Relaxed crystal structures

Ba2CeO4 (P21/c), relaxed in r2SCAN:
{"group": "P2_1/c", "cell": {"a": 7.342, "b": 6.395, "c": 6.231, "beta": 114.53}, "sites": [["Ce", "2a", 0, 0, 0], ["Ba", "4e", 0.7018, 0.985, 0.3421], ["O", "4e", 0.3279, 0.072, 0.1483], ["O", "4e", 0.9542, 0.2642, 0.2124]]}

Ba2CeO4 (Cmce), relaxed in r2SCAN:
{"group": "Cmce", "cell": {"a": 6.223, "b": 13.324, "c": 6.41}, "sites": [["Ce", "4a", 0, 0, 0], ["Ba", "8f", 0, 0.3512, 0.9845], ["O", "8f", 0, 0.1644, 0.0723], ["O", "8e", 0.25, 0.977, 0.25]]}

Ba2CeO4 (Imma), relaxed in r2SCAN:
{"group": "Imma", "cell": {"a": 7.377, "b": 7.305, "c": 10.859}, "sites": [["Ba", "4e", 0, 0.25, 0.8603], ["Ba", "4c", 0.25, 0.25, 0.25], ["Ce", "4b", 0, 0, 0.5], ["O", "8h", 0, 0.9966, 0.7022], ["O", "8i", 0.201, 0.25, 0.4944]]}

La2YbO4 (Fd-3m), relaxed in r2SCAN:
{"group": "Fd-3m", "origin": 2, "cell": {"a": 10.092}, "sites": [["Yb", "8a", 0.125, 0.125, 0.125], ["La", "16d", 0.5, 0.5, 0.5], ["O", "32e", 0.2579, 0.2579, 0.2579]]}

BaCe2O4 (Fd-3m), relaxed in r2SCAN:
{"group": "Fd-3m", "origin": 2, "cell": {"a": 10.369}, "sites": [["Ba", "8a", 0.125, 0.125, 0.125], ["Ce", "16d", 0.5, 0.5, 0.5], ["O", "32e", 0.2686, 0.2686, 0.2686]]}
